Relaxed structures from a DFT study of an O vacancy near the interface of amorphous SiO2 on amorphous InGaZnO4 (model 2)

They can include metastable forms and reference structures, such as a clean host or a free molecule. Learned potentials proposed many of the starting structures, and made any amorphous part.

A reaction's end (Ga20HIn20O149Si35Zn20, charge +1), relaxed in r2SCAN:
245
Lattice="11 0 0 0 11 0 0 0 26.7144" pbc="T T T"
In 8.395 5.765 0.096
O 3.512 9.031 0.141
In 10.966 9.004 0.054
Zn 9.006 1.129 0.215
O 6.97 1.433 0.151
O 7.234 3.931 0.546
Zn 10.709 3.484 0.596
O 6.711 6.893 0.749
Zn 5.864 0.147 0.945
O 6.762 9.459 0.907
O 9.71 10.514 0.99
Ga 2.524 10.487 1.07
Zn 2.647 7.538 1.222
O 9.708 7.777 1.291
Zn 2.336 2.531 1.668
O 3.945 6.222 1.683
O 4.198 0.041 1.778
O 9.537 2.378 1.803
O 1.425 9.152 1.805
O 1.005 4.055 1.991
O 1.583 0.827 2.111
O 9.068 5.294 2.104
Zn 10.69 6.523 2.339
In 8.458 9.198 2.26
Zn 10.531 0.69 2.428
In 7.876 3.401 2.582
In 5.709 6.634 2.583
O 1.466 6.802 2.932
O 3.485 3.282 2.955
In 2.82 5.214 3.162
O 6.584 1.973 3.38
Ga 4.538 10.238 3.431
O 7.448 7.607 3.473
O 6.738 5.039 3.642
Ga 1.599 8.553 3.627
O 8.922 10.775 3.553
O 3.501 8.743 3.724
O 6.332 10.144 3.744
In 0.043 3.575 3.758
Ga 8.476 5.949 3.838
Zn 4.785 2.368 3.988
Zn 1.903 0.742 4.128
O 0.208 1.624 4.291
Ga 7.338 0.617 4.426
O 9.141 4.027 4.404
O 4.412 6.233 4.412
O 10.041 6.712 4.433
O 3.804 0.595 4.481
O 0.878 9.979 4.602
Zn 10.102 0.096 5.135
O 1.511 4.623 5.067
Zn 6.852 8.636 5.114
Ga 5.72 5.121 5.317
Ga 3.684 7.68 5.452
O 1.75 7.753 5.541
O 4.552 3.632 5.564
O 8.623 1.294 5.651
O 5.02 8.951 5.978
Ga 2.759 3.678 6.126
In 0.208 6.314 6.114
O 6.174 0.843 6.167
O 6.605 6.654 6.186
O 8.242 9.494 6.16
In 9.044 3.194 6.399
O 7.041 4.161 6.385
O 2.495 1.84 6.501
Ga 1.048 9.444 6.452
In 4.29 10.967 6.463
O 10.99 10.963 6.93
O 3.923 6.68 7.045
Zn 6.168 2.572 7.078
O 9.506 5.252 7.151
Zn 7.878 0.307 7.285
O 2.649 9.839 7.259
Ga 0.891 1.454 7.438
O 10.888 2.981 7.426
Ga 7.662 5.672 7.391
O 10.806 8.302 7.448
Zn 5.537 7.706 7.527
Ga 8.968 8.722 7.622
O 2.778 4.167 7.902
O 8.025 2.211 8.12
O 1.013 6.114 8.183
Ga 2.917 5.988 8.385
O 8.104 7.274 8.407
O 4.431 0.479 8.539
Zn 3.331 2.325 8.453
Zn 10.954 4.519 8.607
O 5.236 2.91 8.703
O 8.344 10.039 8.823
O 1.697 1.452 9.137
O 5.358 8.64 9.136
O 7.094 5.046 9.193
Ga 0.609 7.821 9.227
In 3.499 9.668 9.175
O 2.535 7.722 9.559
Ga 8.565 2.726 9.786
Ga 5.415 4.406 9.753
O 4.184 5.776 9.821
Ga 8.658 6.119 9.873
O 0.486 9.59 10.04
Zn 9.79 10.573 10.043
O 9.532 4.385 10.145
O 9.931 1.526 10.187
O 10.253 7.11 10.225
In 5.201 1.328 10.34
In 6.994 8.936 10.361
Ga 0.66 2.044 10.514
O 1.164 3.826 10.839
O 4.407 3.231 11.019
O 3.506 10.726 11.029
O 7.273 2.283 11.066
Ga 3.764 7.138 11.131
O 7.861 7.094 11.228
O 6.096 10.691 11.28
Ga 2.854 4.002 11.632
O 8.691 9.758 11.564
In 1.576 10.179 11.717
Zn 10.667 4.717 11.897
O 5.355 7.921 11.92
H 6.026 4.903 11.966
O 0.955 1.163 12.086
In 9.679 7.978 12.24
O 2.763 8.362 12.22
O 3.081 5.76 12.271
In 7.585 0.479 12.458
Zn 6.841 3.526 12.592
O 10.863 6.359 12.799
In 4.413 9.739 12.755
In 6.731 6.466 12.876
Zn 1.524 7.147 13.161
O 0.36 9.101 13.29
O 2.66 3.436 13.373
O 6.212 1.987 13.506
O 8.115 4.777 13.489
O 10.389 3.539 13.592
O 9.01 0.79 13.808
O 2.485 10.548 13.779
In 0.986 2.167 13.876
O 8.235 7.605 13.866
O 5.69 10.601 14.122
In 3.443 5.107 14.309
O 5.284 6.253 14.449
Si 1.178 9.919 14.473
Si 9.208 4.162 14.555
Si 5.653 1.101 14.755
O 0.199 0.142 14.95
Si 9.552 0.057 15.11
O 2.185 6.587 15.068
O 4.179 1.583 15.236
O 8.995 9.569 15.315
O 8.345 3.095 15.416
Si 8.21 8.173 15.382
O 4.056 8.297 15.634
O 1.678 2.58 15.707
O 9.856 5.115 15.719
Si 5.321 7.287 15.738
O 6.629 8.197 15.784
O 1.475 9 15.758
O 6.637 1.231 16.046
Si 3.191 2.462 16.149
Si 2.543 7.836 16.066
O 3.914 4.032 16.168
O 9.233 0.86 16.465
Si 8.031 1.933 16.488
O 8.902 7.326 16.549
O 5.116 6.279 16.989
Si 9.419 5.897 17.081
Si 4.679 4.794 17.45
O 2.555 7.555 17.637
O 3.17 1.971 17.669
O 5.945 3.933 17.868
O 8.249 5.13 17.893
O 8.025 2.49 17.999
O 10.592 6.187 18.155
O 0.756 0.802 18.403
Si 7.431 3.89 18.524
O 3.64 4.857 18.654
Si 2.023 1.791 18.792
Si 2.584 7.942 19.214
O 9.877 9.788 19.245
O 1.403 3.207 19.258
O 2.999 9.477 19.472
Si 10.858 0.07 19.558
Si 10.865 6.563 19.719
O 1.139 7.547 19.793
O 2.9 1.103 19.971
O 3.659 7.061 20.018
O 7.393 3.913 20.132
Si 3.796 5.468 20.16
O 9.917 1.149 20.341
O 9.687 7.438 20.424
O 0.121 5.16 20.509
Si 2.561 10.63 20.537
Si 9.29 9.002 20.589
O 0.962 10.536 20.631
Si 1.256 4.005 20.661
O 5.255 5.237 20.731
O 7.697 9.058 20.945
O 2.649 4.756 21.036
Si 6.495 4.454 21.375
Si 9.383 0.6 21.781
O 0.982 2.876 21.785
O 9.817 9.99 21.824
O 7.761 0.545 21.882
O 3.187 10.511 21.992
O 5.88 3.234 22.239
Si 7.234 10.016 22.204
O 7.32 5.482 22.273
O 5.642 9.875 22.298
O 10.024 1.526 22.934
Si 4.406 10.61 23.022
Si 0.451 2.265 23.174
O 4.896 1.096 23.407
O 9.594 4.969 23.412
O 8.811 7.397 23.375
Si 8.246 5.878 23.532
Si 5.318 2.631 23.609
O 7.83 9.73 23.695
O 1.37 1.207 24.014
O 3.956 3.362 24.171
O 0.462 3.469 24.239
O 0.915 5.999 24.278
Si 8.856 8.669 24.377
O 3.896 9.905 24.375
Si 10.759 4.882 24.501
O 6.466 2.833 24.752
O 3.191 7.342 24.796
O 10.293 9.179 24.835
O 7.543 5.641 24.939
Si 2.035 6.363 25.385
Si 3.988 8.642 25.363
O 5.564 8.283 25.451
Si 1.192 1.248 25.637
Si 3.455 3.515 25.699
O 8.148 8.196 25.791
O 2.739 4.948 25.905
O 10.221 4.894 26.056
O 10.773 1.805 26.195
O 2.371 2.347 26.238
O 1.519 10.785 26.239
Si 6.36 2.9 26.371
Si 6.723 8.232 26.542
O 1.282 7.131 26.595
O 4.75 3.167 26.662

A reaction's end (Ga20HIn20O149Si35Zn20, charge +1), relaxed in r2SCAN:
245
Lattice="11 0 0 0 11 0 0 0 26.7144" pbc="T T T"
In 10.999 9.013 0.04
In 8.412 5.758 0.056
O 3.553 9.043 0.143
Zn 9.034 1.14 0.207
O 7 1.436 0.184
O 7.25 3.939 0.545
Zn 10.742 3.49 0.574
O 6.718 6.881 0.716
O 6.816 9.458 0.886
Zn 5.896 0.131 0.953
O 9.745 10.528 0.973
Ga 2.549 10.502 1.061
Zn 2.679 7.562 1.226
O 9.744 7.8 1.286
Zn 2.356 2.534 1.667
O 3.966 6.225 1.668
O 4.221 0.056 1.771
O 9.576 2.398 1.798
O 1.45 9.168 1.793
O 1.034 4.07 1.972
O 1.607 0.833 2.114
O 9.09 5.311 2.073
In 8.498 9.212 2.246
Zn 10.717 6.528 2.31
Zn 10.565 0.699 2.414
In 7.901 3.414 2.568
In 5.729 6.641 2.559
O 1.485 6.818 2.918
O 3.482 3.281 2.979
In 2.828 5.223 3.137
O 6.609 1.993 3.373
O 7.465 7.621 3.438
Ga 4.556 10.241 3.422
O 8.945 10.8 3.527
O 6.757 5.056 3.618
Ga 1.617 8.568 3.612
In 0.053 3.581 3.725
O 3.521 8.742 3.698
O 6.355 10.162 3.716
Ga 8.5 5.971 3.804
Zn 4.809 2.369 3.977
Zn 1.929 0.769 4.143
O 0.224 1.638 4.284
Ga 7.361 0.63 4.408
O 9.157 4.053 4.378
O 4.419 6.232 4.403
O 10.055 6.74 4.412
O 3.834 0.596 4.476
O 0.903 9.994 4.59
O 1.513 4.647 5.031
Zn 10.112 0.101 5.115
Zn 6.878 8.644 5.081
Ga 5.741 5.137 5.289
Ga 3.699 7.679 5.437
O 1.773 7.763 5.526
O 8.642 1.32 5.629
O 4.58 3.638 5.556
O 5.037 8.957 5.93
Ga 2.766 3.687 6.059
In 0.222 6.338 6.095
O 8.275 9.521 6.098
O 6.194 0.863 6.16
O 6.615 6.689 6.152
O 2.479 1.855 6.424
In 9.048 3.229 6.371
O 7.056 4.198 6.36
Ga 1.073 9.465 6.437
In 4.33 10.952 6.451
O 0 10.979 6.908
Zn 6.156 2.613 7.051
O 9.528 5.29 7.125
O 3.939 6.709 7.061
O 2.677 9.845 7.242
Zn 7.9 0.356 7.263
Ga 0.883 1.492 7.378
O 10.88 3.017 7.41
Ga 7.686 5.723 7.351
O 10.836 8.324 7.424
Zn 5.554 7.748 7.499
Ga 9.006 8.763 7.563
O 2.753 4.172 7.833
O 8.008 2.269 8.083
O 1.03 6.159 8.198
Zn 3.33 2.332 8.377
Ga 2.914 5.969 8.358
O 8.142 7.322 8.362
O 4.418 0.519 8.521
Zn 10.966 4.554 8.603
O 5.205 2.947 8.68
O 8.397 10.089 8.761
O 1.7 1.49 9.068
O 7.09 5.113 9.137
O 5.388 8.757 9.056
Ga 0.622 7.868 9.235
In 3.479 9.716 9.181
O 2.558 7.771 9.612
Ga 8.561 2.788 9.743
Ga 5.434 4.462 9.685
Ga 8.695 6.175 9.847
O 4.06 5.691 9.864
O 0.585 9.654 9.981
Zn 9.868 10.596 9.983
O 9.914 1.572 10.126
O 9.534 4.429 10.129
O 10.262 7.183 10.235
In 5.217 1.333 10.313
In 7.056 8.981 10.259
Ga 0.654 2.098 10.425
O 1.198 3.869 10.786
O 7.255 2.296 10.997
O 3.516 10.784 11.045
O 4.566 3.31 11.093
Ga 3.635 7.187 11.149
O 7.823 7.153 11.147
O 6.137 10.681 11.259
Ga 2.911 4.112 11.544
O 8.75 9.812 11.485
O 5.284 7.864 11.797
In 1.565 10.214 11.765
O 0.882 1.179 11.96
Zn 10.758 4.673 11.992
In 7.688 0.58 12.336
O 2.945 5.844 12.274
In 9.565 7.963 12.282
O 2.754 8.486 12.35
Zn 6.321 3.593 12.378
In 6.528 6.224 12.614
In 4.559 9.716 12.629
O 10.8 6.356 12.822
Zn 1.437 7.22 13.223
O 2.759 3.452 13.261
O 0.268 9.11 13.274
O 6.183 1.949 13.368
O 10.551 3.363 13.624
In 1.281 1.998 13.805
O 8.039 7.351 13.761
O 2.068 10.9 13.891
O 8.428 0.151 14.113
O 8.283 4.468 14.172
O 5.451 10.609 14.193
In 3.377 5.116 14.322
O 5.183 6.255 14.458
Si 0.907 9.979 14.538
Si 5.579 1.145 14.664
H 7.614 4.7 14.827
Si 9.601 3.756 14.889
O 4.122 1.717 15.117
O 2.123 6.604 15.065
O 10.807 10.992 15.149
Si 8.12 7.746 15.333
Si 9.237 10.564 15.336
O 9.18 8.95 15.457
O 1.695 2.723 15.642
O 3.999 8.336 15.637
O 8.981 2.524 15.729
Si 5.241 7.3 15.727
O 1.424 9.018 15.711
O 6.604 8.132 15.782
O 6.52 1.438 15.954
O 10.292 4.741 15.993
Si 2.488 7.868 16.043
Si 3.187 2.53 16.137
O 3.921 4.073 16.221
O 8.56 6.588 16.362
Si 7.981 1.599 16.62
O 8.696 0.159 16.735
O 5.001 6.354 17.026
Si 9.568 5.609 17.165
Si 4.812 4.809 17.43
O 6.244 4.113 17.537
O 3.144 1.915 17.607
O 2.448 7.584 17.615
O 7.84 2.193 18.114
O 10.578 6.412 18.135
O 8.703 4.679 18.156
O 0.73 0.813 18.401
Si 7.481 3.706 18.525
Si 2.023 1.782 18.761
O 3.993 4.647 18.787
O 1.438 3.219 19.214
Si 2.589 7.936 19.187
O 9.89 9.785 19.279
O 3.02 9.464 19.476
Si 10.859 0.075 19.572
Si 10.878 6.614 19.73
O 2.908 1.099 19.933
O 3.715 7.016 19.859
O 1.187 7.543 19.868
O 7.12 3.825 20.077
Si 3.866 5.457 20.194
O 9.922 1.157 20.36
O 0.097 5.154 20.421
O 9.718 7.46 20.491
Si 2.578 10.631 20.519
Si 1.252 4.024 20.61
Si 9.309 9.019 20.632
O 0.98 10.547 20.628
O 2.621 4.81 20.979
O 5.206 5.361 21.037
O 7.715 9.078 20.979
Si 6.452 4.432 21.418
Si 9.401 0.62 21.81
O 0.991 2.906 21.755
O 7.781 0.561 21.934
O 9.841 10.013 21.86
O 3.212 10.537 21.972
O 7.463 5.371 22.213
Si 7.25 10.029 22.238
O 5.874 3.197 22.278
O 5.659 9.888 22.326
O 10.055 1.563 22.944
Si 4.405 10.607 23.03
Si 0.493 2.288 23.158
O 8.823 7.383 23.346
O 9.696 4.981 23.389
O 4.882 1.08 23.471
Si 8.317 5.841 23.493
Si 5.317 2.612 23.649
O 7.85 9.717 23.723
O 1.401 1.213 23.995
O 3.967 3.368 24.201
O 0.545 3.481 24.238
O 0.986 6.01 24.282
Si 8.884 8.641 24.365
O 3.863 9.874 24.354
Si 10.834 4.892 24.498
O 6.474 2.812 24.78
O 3.265 7.308 24.833
O 10.323 9.146 24.821
O 7.595 5.586 24.889
Si 2.085 6.359 25.411
O 5.611 8.332 25.431
Si 4.023 8.641 25.366
Si 1.212 1.25 25.619
Si 3.472 3.51 25.728
O 8.187 8.139 25.779
O 2.755 4.937 25.953
O 10.267 4.907 26.042
O 10.792 1.811 26.171
O 2.389 2.336 26.247
O 1.538 10.789 26.229
Si 6.374 2.89 26.394
Si 6.761 8.23 26.525
O 1.317 7.143 26.6
O 4.764 3.155 26.693

A reaction's end (Ga20HIn20O149Si35Zn20, charge +1), relaxed in r2SCAN:
245
Lattice="11 0 0 0 11 0 0 0 26.7144" pbc="T T T"
In 0.04 8.995 0.022
O 7.004 1.439 0.134
In 8.437 5.806 0.089
Zn 9.037 1.118 0.21
O 3.545 9.035 0.152
O 7.27 3.951 0.516
Zn 10.717 3.484 0.606
O 6.742 6.918 0.758
O 6.809 9.485 0.907
O 9.774 10.495 0.945
Zn 5.894 0.174 0.956
Ga 2.566 10.499 1.1
Zn 2.699 7.534 1.236
O 9.776 7.727 1.234
Zn 2.342 2.551 1.683
O 3.994 6.221 1.707
O 4.244 0.037 1.807
O 9.54 2.362 1.79
O 1.465 9.153 1.811
O 0.993 4.063 2.019
O 9.079 5.307 2.104
O 1.636 0.835 2.153
In 8.543 9.156 2.19
Zn 10.756 6.49 2.324
Zn 10.607 0.69 2.399
In 7.901 3.451 2.544
In 5.747 6.656 2.61
O 3.527 3.297 2.929
O 1.525 6.803 2.94
In 2.882 5.222 3.212
O 6.61 1.988 3.295
O 7.501 7.642 3.452
Ga 4.575 10.273 3.486
O 9.014 10.756 3.467
Ga 1.664 8.561 3.63
O 6.769 5.058 3.68
O 3.563 8.758 3.733
In 0.063 3.57 3.8
Ga 8.508 5.977 3.841
O 6.376 10.201 3.796
Zn 4.827 2.384 3.996
Ga 7.487 0.64 4.206
Zn 1.927 0.798 4.232
O 0.168 1.602 4.279
O 9.14 4.038 4.402
O 4.454 6.269 4.445
O 10.1 6.707 4.405
O 3.868 0.63 4.522
O 0.936 9.984 4.608
Zn 10.078 0.056 5.144
O 1.534 4.614 5.1
Zn 6.893 8.671 5.11
Ga 5.729 5.115 5.359
O 4.525 3.664 5.495
O 1.819 7.748 5.54
Ga 3.747 7.717 5.49
O 8.541 1.293 5.591
O 5.06 9.018 5.998
Ga 2.783 3.599 6.122
In 0.279 6.306 6.089
O 6.665 6.704 6.128
O 8.345 9.548 6.061
O 2.369 1.788 6.346
In 8.965 3.217 6.363
Ga 1.104 9.446 6.441
O 6.958 4.175 6.543
In 4.257 0.1 6.568
O 6.07 1.049 6.576
O 10.968 10.924 6.915
O 9.533 5.306 7.102
O 4.006 6.69 7.097
Zn 7.786 0.333 7.23
O 2.697 9.812 7.266
Ga 0.826 1.466 7.382
O 10.846 3.013 7.37
Ga 7.709 5.767 7.356
O 10.899 8.271 7.431
Zn 5.611 7.761 7.511
Ga 9.095 8.816 7.528
Zn 6.206 2.673 7.646
O 2.971 4.081 7.896
O 8.154 2.263 8.147
O 1.127 6.063 8.188
O 8.186 7.422 8.332
Ga 3.048 5.902 8.42
Zn 10.952 4.549 8.563
O 4.202 0.623 8.691
O 8.46 10.13 8.726
Zn 3.221 2.412 8.791
O 1.549 1.396 9.072
O 7.151 5.286 9.142
O 5.412 8.736 9.099
Ga 0.678 7.778 9.216
In 3.492 9.63 9.195
O 5.678 2.909 9.539
O 2.596 7.671 9.609
Ga 8.854 2.775 9.726
Ga 8.688 6.257 9.811
O 4.184 5.66 9.959
O 0.616 9.58 9.973
Zn 9.928 10.576 9.95
O 9.553 4.493 10.075
Ga 5.756 4.666 10.233
O 10.295 7.157 10.24
In 7.12 9.092 10.185
O 10.016 1.493 10.272
H 6.818 2.489 10.491
Ga 0.763 1.993 10.584
In 4.781 1.131 10.671
O 3.367 2.593 10.793
O 0.962 3.829 10.893
O 7.616 2.455 11.134
O 6.308 10.858 11.051
Ga 3.635 7.071 11.197
O 7.815 7.223 11.153
O 3.542 10.432 11.202
O 8.79 9.815 11.485
Ga 2.638 3.959 11.69
In 1.523 10.076 11.78
Zn 10.517 4.711 11.906
O 5.174 7.848 12.017
O 0.969 1.077 12.156
O 2.943 5.682 12.31
In 9.591 8.002 12.259
O 2.562 8.214 12.344
In 7.681 0.517 12.364
Zn 6.729 3.694 12.546
In 6.639 6.423 12.724
O 10.667 6.327 12.865
In 4.207 9.452 13.097
Zn 1.358 6.99 13.244
O 6.101 2.027 13.322
O 0.211 9.107 13.32
O 2.576 3.401 13.446
O 8.077 4.794 13.485
O 10.324 3.504 13.601
O 8.956 0.798 13.845
O 8.077 7.617 13.807
In 0.901 2.13 13.925
O 2.393 10.435 13.898
O 5.608 10.639 14.003
In 3.411 5.055 14.327
O 5.25 6.177 14.414
Si 1.037 9.848 14.533
Si 5.573 1.145 14.611
Si 9.16 4.165 14.554
O 0.104 0.09 15.036
Si 9.454 0.024 15.143
O 4.107 1.605 15.142
O 2.095 6.468 15.131
Si 8.079 8.148 15.334
O 8.887 9.534 15.301
O 8.298 3.114 15.43
O 3.941 8.241 15.457
O 9.838 5.113 15.705
Si 5.237 7.245 15.665
O 6.497 8.216 15.74
O 1.608 2.506 15.762
O 1.321 8.87 15.78
O 6.549 1.282 15.906
Si 3.142 2.426 16.138
Si 2.458 7.766 16.052
O 3.851 4.002 16.189
O 9.097 0.823 16.486
Si 7.928 1.932 16.456
O 8.741 7.268 16.495
O 4.995 6.292 16.944
Si 9.373 5.895 17.054
Si 4.611 4.801 17.448
O 2.618 7.585 17.625
O 3.186 1.915 17.653
O 5.911 3.999 17.856
O 8.271 5.076 17.905
O 7.885 2.448 17.98
O 10.549 6.265 18.101
O 0.764 0.787 18.407
Si 7.387 3.878 18.518
O 3.604 4.871 18.674
Si 2.037 1.772 18.786
O 1.427 3.195 19.244
Si 2.597 7.953 19.209
O 9.885 9.787 19.251
O 3.008 9.487 19.473
Si 10.867 0.065 19.568
Si 10.855 6.577 19.675
O 1.138 7.551 19.742
O 2.91 1.105 19.978
O 3.654 7.071 20.033
O 7.36 3.902 20.123
Si 3.781 5.478 20.181
O 9.928 1.15 20.346
O 0.116 5.157 20.431
O 9.695 7.44 20.423
Si 2.571 10.633 20.546
Si 1.248 4.005 20.639
Si 9.296 9.004 20.596
O 0.973 10.535 20.641
O 5.241 5.245 20.751
O 2.627 4.768 21.047
O 7.704 9.062 20.954
Si 6.486 4.452 21.378
Si 9.394 0.603 21.788
O 0.962 2.886 21.772
O 9.828 9.992 21.826
O 7.772 0.55 21.886
O 3.204 10.509 21.996
O 5.873 3.227 22.231
Si 7.248 10.021 22.216
O 7.337 5.463 22.271
O 5.658 9.872 22.316
O 10.04 1.522 22.943
Si 4.419 10.61 23.032
Si 0.464 2.27 23.174
O 4.908 1.095 23.415
O 9.629 4.995 23.409
O 8.805 7.41 23.356
Si 8.264 5.882 23.526
Si 5.33 2.63 23.61
O 7.858 9.747 23.704
O 1.393 1.217 24.014
O 3.973 3.365 24.175
O 0.48 3.475 24.235
O 0.955 6.001 24.285
Si 8.88 8.671 24.37
O 3.901 9.91 24.382
Si 10.788 4.892 24.504
O 6.492 2.841 24.735
O 3.233 7.342 24.8
O 10.332 9.152 24.811
O 7.572 5.651 24.938
Si 2.079 6.362 25.389
Si 4.015 8.65 25.372
O 5.596 8.31 25.45
Si 1.228 1.256 25.642
Si 3.489 3.517 25.708
O 8.175 8.206 25.79
O 2.779 4.952 25.917
O 10.252 4.901 26.058
O 10.807 1.809 26.199
O 2.399 2.357 26.245
O 1.567 10.799 26.255
Si 6.398 2.908 26.355
Si 6.75 8.253 26.545
O 1.334 7.135 26.6
O 4.789 3.165 26.657

A reaction's end (Ga20HIn20O149Si35Zn20, charge +1), relaxed in r2SCAN:
245
Lattice="11 0 0 0 11 0 0 0 26.7144" pbc="T T T"
In 8.398 5.769 0.077
In 10.995 9.029 0.055
Zn 9.028 1.16 0.227
O 6.99 1.443 0.165
O 3.53 9.041 0.154
O 7.255 3.941 0.541
Zn 10.74 3.51 0.606
O 6.715 6.894 0.745
Zn 5.886 0.15 0.947
O 6.796 9.468 0.904
O 9.743 10.545 0.989
Ga 2.549 10.506 1.091
Zn 2.668 7.551 1.232
O 9.745 7.812 1.3
Zn 2.37 2.55 1.701
O 3.964 6.236 1.701
O 4.228 0.048 1.788
O 9.561 2.409 1.807
O 1.448 9.168 1.815
O 1.034 4.076 2.009
O 1.618 0.847 2.137
O 9.087 5.328 2.098
Zn 10.72 6.548 2.332
In 8.498 9.235 2.253
Zn 10.566 0.721 2.437
In 7.908 3.441 2.585
In 5.73 6.663 2.591
O 3.51 3.305 2.999
O 1.487 6.821 2.954
In 2.844 5.236 3.188
O 6.617 2.02 3.384
O 7.479 7.651 3.45
Ga 4.567 10.264 3.456
O 8.956 10.815 3.55
Ga 1.631 8.581 3.632
O 6.768 5.076 3.653
O 3.538 8.756 3.713
In 0.07 3.601 3.777
Ga 8.506 5.997 3.828
O 6.369 10.203 3.755
Zn 4.828 2.398 4.023
Zn 1.929 0.797 4.183
O 0.207 1.643 4.287
Ga 7.379 0.672 4.418
O 9.166 4.061 4.416
O 4.441 6.255 4.431
O 3.845 0.63 4.477
O 10.069 6.737 4.455
O 0.921 10.005 4.617
O 1.552 4.627 5.101
Zn 6.892 8.7 5.089
Zn 10.116 0.116 5.153
Ga 5.746 5.152 5.329
Ga 3.72 7.719 5.455
O 1.798 7.773 5.55
O 4.6 3.648 5.617
O 8.636 1.33 5.66
O 5.028 9.034 5.955
Ga 2.796 3.634 6.149
In 0.28 6.314 6.117
O 6.665 6.758 6.111
O 8.282 9.573 6.134
O 6.158 0.973 6.244
O 2.469 1.807 6.408
In 9.069 3.226 6.413
O 7.072 4.249 6.426
In 4.267 0.101 6.5
Ga 1.097 9.471 6.458
O 0.014 10.974 6.942
O 3.993 6.707 7.059
Zn 6.151 2.709 7.247
O 9.581 5.283 7.151
Zn 7.832 0.373 7.281
Ga 7.786 5.817 7.253
O 2.691 9.862 7.273
Ga 0.934 1.469 7.441
Zn 5.581 7.812 7.448
O 10.912 2.992 7.452
O 10.874 8.319 7.452
Ga 9.064 8.841 7.584
O 2.838 4.144 7.917
O 8.041 2.276 8.117
O 1.089 6.104 8.202
O 8.239 7.361 8.343
Ga 3.017 5.964 8.399
O 4.404 0.547 8.592
Zn 0.042 4.495 8.67
Zn 3.366 2.491 8.803
O 8.369 10.102 8.809
O 5.407 2.971 9.001
O 1.7 1.469 9.144
O 6.973 5.366 9.083
O 5.431 8.656 9.105
H 6.39 6.134 9.211
Ga 0.671 7.816 9.223
In 3.546 9.664 9.177
O 2.593 7.721 9.572
Ga 8.553 2.661 9.809
Ga 8.755 6.197 9.805
O 4.223 5.739 9.885
O 0.526 9.586 10.032
O 9.386 4.399 10.109
Zn 9.824 10.543 10.056
O 9.918 1.487 10.189
Ga 5.35 4.298 10.332
O 10.333 7.099 10.252
In 7.054 8.975 10.326
In 5.204 1.24 10.411
Ga 0.633 1.99 10.517
O 0.948 3.83 10.79
O 3.863 2.956 10.875
O 7.298 2.136 11.087
O 3.516 10.633 11.066
Ga 3.689 7.083 11.162
O 7.847 7.09 11.159
O 6.091 10.6 11.337
O 8.714 9.744 11.564
Ga 2.579 3.949 11.691
In 1.573 10.144 11.745
Zn 10.478 4.681 11.911
O 5.293 7.83 11.925
O 0.937 1.139 12.102
O 2.958 5.693 12.266
In 9.634 7.955 12.275
O 2.703 8.294 12.275
Zn 6.656 3.553 12.419
In 7.567 0.455 12.494
O 10.761 6.305 12.833
In 6.667 6.355 12.761
In 4.387 9.639 12.801
Zn 1.435 7.08 13.18
O 0.301 9.061 13.301
O 2.459 3.432 13.436
O 8.007 4.703 13.422
O 6.135 1.996 13.466
O 10.272 3.486 13.576
O 9.008 0.78 13.817
O 8.137 7.531 13.82
O 2.425 10.496 13.805
In 0.841 2.103 13.925
O 5.637 10.597 14.121
In 3.375 5.062 14.309
O 5.232 6.168 14.391
Si 9.087 4.116 14.527
Si 1.117 9.865 14.492
Si 5.571 1.111 14.718
O 0.133 0.075 14.997
Si 9.483 0.004 15.123
O 2.103 6.52 15.085
O 4.088 1.58 15.184
O 8.896 9.52 15.241
Si 8.123 8.116 15.331
O 8.259 3.05 15.41
O 3.991 8.227 15.545
O 9.741 5.086 15.675
Si 5.258 7.216 15.671
O 6.549 8.145 15.739
O 1.576 2.486 15.752
O 1.413 8.938 15.771
O 6.532 1.231 16.029
Si 3.105 2.415 16.144
Si 2.494 7.781 16.052
O 3.812 3.992 16.173
O 9.117 0.791 16.473
Si 7.938 1.894 16.483
O 8.831 7.302 16.514
O 5.046 6.226 16.934
Si 9.338 5.87 17.047
Si 4.607 4.755 17.437
O 2.573 7.533 17.626
O 3.145 1.919 17.663
O 5.875 3.896 17.853
O 8.168 5.105 17.862
O 7.954 2.459 17.991
O 10.514 6.155 18.122
O 0.73 0.768 18.414
Si 7.362 3.864 18.506
O 3.6 4.85 18.665
Si 2.001 1.756 18.794
Si 2.556 7.921 19.202
O 1.388 3.177 19.252
O 9.853 9.766 19.26
O 2.969 9.455 19.469
Si 10.839 0.042 19.576
Si 10.821 6.535 19.682
O 1.093 7.524 19.731
O 2.878 1.078 19.977
O 3.611 7.045 20.036
O 7.344 3.904 20.112
Si 3.763 5.454 20.172
O 9.907 1.126 20.362
O 9.657 7.411 20.414
O 0.097 5.137 20.472
Si 2.544 10.604 20.543
Si 9.269 8.976 20.602
O 0.946 10.506 20.645
Si 1.229 3.982 20.65
O 5.223 5.235 20.749
O 2.618 4.733 21.042
O 7.679 9.04 20.967
Si 6.477 4.455 21.372
Si 9.38 0.576 21.805
O 0.95 2.859 21.779
O 9.805 9.961 21.838
O 7.758 0.529 21.906
O 3.181 10.487 21.993
O 5.88 3.237 22.249
O 7.333 5.477 22.249
Si 7.227 10.002 22.228
O 5.636 9.868 22.322
O 10.03 1.496 22.959
Si 4.395 10.609 23.029
Si 0.449 2.256 23.183
O 4.877 1.102 23.398
O 9.612 4.977 23.403
O 8.818 7.396 23.368
Si 8.254 5.873 23.516
Si 5.317 2.63 23.616
O 7.827 9.717 23.718
O 1.384 1.214 24.027
O 3.965 3.372 24.186
O 0.468 3.473 24.233
O 0.934 6.003 24.287
Si 8.868 8.659 24.381
O 3.887 9.915 24.388
Si 10.772 4.889 24.497
O 6.468 2.817 24.758
O 3.21 7.347 24.812
O 10.304 9.174 24.837
O 7.545 5.627 24.919
Si 2.051 6.37 25.398
Si 4.001 8.653 25.375
O 5.582 8.309 25.455
Si 1.212 1.262 25.652
Si 3.471 3.525 25.715
O 8.167 8.167 25.795
O 2.752 4.957 25.923
O 10.231 4.904 26.052
O 10.796 1.828 26.206
O 2.391 2.357 26.254
O 1.537 10.8 26.259
Si 6.375 2.904 26.377
Si 6.741 8.237 26.545
O 1.298 7.141 26.607
O 4.768 3.18 26.676
